Relaxed structures from a DFT study of the gas-phase ligand exchange MoO2I2 + AlH3 → MoH(O)2I + AlH2I

They can include metastable forms and fragments. Learned potentials proposed many of the starting structures.

A free molecule (1 H, 1 I, 1 Mo and 2 O atoms, singlet), relaxed in ωB97X-D3(BJ):
5
pbc="F F F"
Mo 0.071 -0.106 -0.042
H 1.352 0.846 -0.637
I -1.755 1.382 0.982
O -0.448 -0.985 -1.351
O 0.78 -1.137 1.048

The products' complex (1 Al, 3 H, 2 I, 1 Mo and 2 O atoms, singlet), relaxed in ωB97X-D3(BJ):
9
pbc="F F F"
Mo -0.002 -1.244 0.054
I 0.624 0.642 1.913
I 1.112 -2.841 -1.636
O -0.658 0.151 -0.867
O -1.067 -2.14 0.936
Al -0.461 1.841 -0.28
H -1.813 2.492 0.204
H 1.54 -1.512 0.655
H 0.725 2.611 -0.979

The reactants' complex (1 Al, 3 H, 2 I, 1 Mo and 2 O atoms, singlet), relaxed in ωB97X-D3(BJ):
9
pbc="F F F"
Mo 0.35 -1.071 0.482
I 2.788 -0.318 0.755
I -0.347 -2.405 -1.596
O -0.821 0.096 1.006
O 0.301 -2.279 1.618
Al -0.689 1.437 -0.355
H -0.037 2.728 0.283
H 0.473 0.399 -0.984
H -2.019 1.413 -1.21

An intermediate (1 Al, 3 H, 2 I, 1 Mo and 2 O atoms, singlet), relaxed in ωB97X-D3(BJ):
9
pbc="F F F"
Mo 0.171 1.185 -0.466
I -1.601 2.787 -1.573
I -2.039 -0.521 -0.249
O 1.338 1.049 -1.642
O 0.759 2.09 0.797
Al 0.017 -1.722 0.74
H 0.544 -2.832 -0.242
H 0.857 -0.293 0.324
H -0.046 -1.742 2.311
